Relaxed structures from a DFT study of a free-standing (100) film of 6 cation layers cut from polar orthorhombic (Pca21) ZrO2; polar axis c, with 3 H2O taken up on each face per 26 Å² cell

They can include metastable forms, forms that only their symmetry keeps from distorting, and reference structures, such as a clean host or a free molecule. Many lattices were held, and may come from another functional. Learned potentials proposed many of the starting structures, and made any amorphous part.

A film (12 H, 30 O and 12 Zr atoms), relaxed in r2SCAN+rVV10:
54
Lattice="5.0622 0 0 0 5.0847 0 0 0 34.3" pbc="T T F"
H 4.497 1.122 7.012
O 0.326 1.318 7.315
H 0.296 2.275 7.651
H 0.698 4.291 7.791
O 0.413 3.628 8.433
H 2.356 1.927 8.615
H 3.717 4.379 8.938
H 0.448 0.848 8.963
O 2.706 2.459 9.335
O 3.044 4.995 9.289
O 0.521 0.74 9.944
Zr 1.402 3.836 10.307
Zr 3.71 1.262 10.781
O 4.743 3.174 11.182
O 2.318 5.073 11.815
O 2.398 2.543 11.955
O 4.724 0.593 12.504
Zr 3.754 3.811 13.011
Zr 1.4 1.265 13.355
O 0.402 3.12 13.867
O 2.781 5.082 14.419
O 2.767 2.54 14.591
O 0.411 0.574 15.127
Zr 1.399 3.807 15.654
Zr 3.755 1.264 15.983
O 4.748 3.114 16.511
O 2.381 5.082 17.048
O 2.381 2.54 17.226
O 4.748 0.572 17.762
Zr 3.754 3.806 18.29
Zr 1.398 1.266 18.619
O 0.41 3.117 19.146
O 2.767 5.083 19.682
O 2.781 2.541 19.854
O 0.402 0.579 20.406
Zr 1.4 3.81 20.918
Zr 3.754 1.271 21.262
O 4.724 3.138 21.769
O 2.398 0.003 22.318
O 2.318 2.533 22.459
O 4.743 0.634 23.092
Zr 3.709 3.806 23.493
Zr 1.402 1.297 23.967
O 0.521 3.286 24.329
O 2.705 5.004 24.938
O 3.044 2.455 24.985
H 3.717 1.84 25.338
H 0.453 3.395 25.309
H 2.36 4.472 25.662
O 0.414 1.092 25.841
H 0.704 1.755 26.48
H 0.315 4.826 26.622
O 0.355 3.87 26.961
H 4.534 3.674 27.288

A film (12 H, 30 O and 12 Zr atoms), relaxed in r2SCAN+rVV10:
54
Lattice="5.0622 0 0 0 5.0847 0 0 0 35.6" pbc="T T F"
H 2.911 2.185 7.01
O 3.325 1.793 7.783
H 2.831 2.148 8.576
H 4.897 2.735 8.586
H 2.81 0.227 9.024
O 0.141 3.533 9.051
H 4.374 4.041 9.26
O 2.989 4.869 9.867
O 2.369 2.301 10.124
H 1.111 1.251 10.217
O 0.382 0.619 10.446
Zr 1.392 3.804 11.001
Zr 3.667 1.283 11.363
O 4.716 3.112 11.806
O 2.322 5.074 12.407
O 2.381 2.546 12.681
O 4.711 0.557 13.131
Zr 3.739 3.813 13.675
Zr 1.36 1.25 14.003
O 0.359 3.082 14.528
O 2.735 5.066 15.05
O 2.726 2.526 15.284
O 0.362 0.536 15.773
Zr 1.367 3.79 16.32
Zr 3.726 1.25 16.641
O 4.73 3.079 17.182
O 2.358 5.068 17.688
O 2.358 2.526 17.913
O 4.73 0.537 18.419
Zr 3.726 3.793 18.961
Zr 1.367 1.248 19.282
O 0.362 3.079 19.829
O 2.727 5.069 20.318
O 2.735 2.524 20.552
O 0.359 0.54 21.074
Zr 1.361 3.792 21.599
Zr 3.739 1.271 21.926
O 4.712 3.099 22.471
O 2.382 0.004 22.92
O 2.323 2.532 23.194
O 4.716 0.57 23.795
Zr 3.667 3.826 24.239
Zr 1.392 1.262 24.6
O 0.382 3.161 25.155
H 1.111 3.794 25.384
O 2.369 4.844 25.477
O 2.99 2.327 25.734
H 4.375 1.5 26.341
O 0.142 0.991 26.55
H 2.811 2.77 26.577
H 4.897 0.193 27.015
H 2.831 4.691 27.024
O 3.326 4.336 27.816
H 2.911 4.725 28.59

A film (12 H, 30 O and 12 Zr atoms), relaxed in r2SCAN+rVV10:
54
Lattice="5.0622 0 0 0 5.0847 0 0 0 34.9" pbc="T T F"
H 2.933 2.196 6.977
O 3.342 1.802 7.751
H 2.842 2.153 8.542
H 4.902 2.744 8.551
H 2.809 0.23 8.993
O 0.147 3.542 9.016
H 4.381 4.051 9.225
O 2.99 4.873 9.835
O 2.37 2.305 10.089
H 1.111 1.255 10.184
O 0.382 0.624 10.416
Zr 1.393 3.807 10.969
Zr 3.666 1.288 11.33
O 4.715 3.118 11.774
O 2.322 5.079 12.376
O 2.379 2.551 12.646
O 4.709 0.564 13.101
Zr 3.737 3.818 13.642
Zr 1.359 1.257 13.971
O 0.361 3.092 14.494
O 2.734 5.072 15.021
O 2.728 2.533 15.246
O 0.364 0.549 15.745
Zr 1.367 3.797 16.286
Zr 3.723 1.258 16.61
O 4.723 3.094 17.146
O 2.353 5.074 17.666
O 2.353 2.533 17.869
O 4.721 0.557 18.392
Zr 3.725 3.798 18.924
Zr 1.366 1.258 19.252
O 0.376 3.104 19.782
O 2.733 5.075 20.31
O 2.749 2.533 20.493
O 0.368 0.567 21.04
Zr 1.368 3.8 21.553
Zr 3.723 1.262 21.896
O 4.694 3.126 22.406
O 2.368 5.078 22.951
O 2.286 2.523 23.096
O 4.712 0.623 23.727
Zr 3.678 3.796 24.128
Zr 1.371 1.287 24.603
O 0.489 3.275 24.966
O 3.013 2.445 25.621
O 2.674 4.993 25.573
H 0.419 3.384 25.946
H 3.686 1.83 25.974
H 2.328 4.461 26.296
O 0.384 1.081 26.478
H 0.671 1.744 27.118
H 0.279 4.814 27.262
O 0.316 3.859 27.601
H 4.493 3.665 27.923
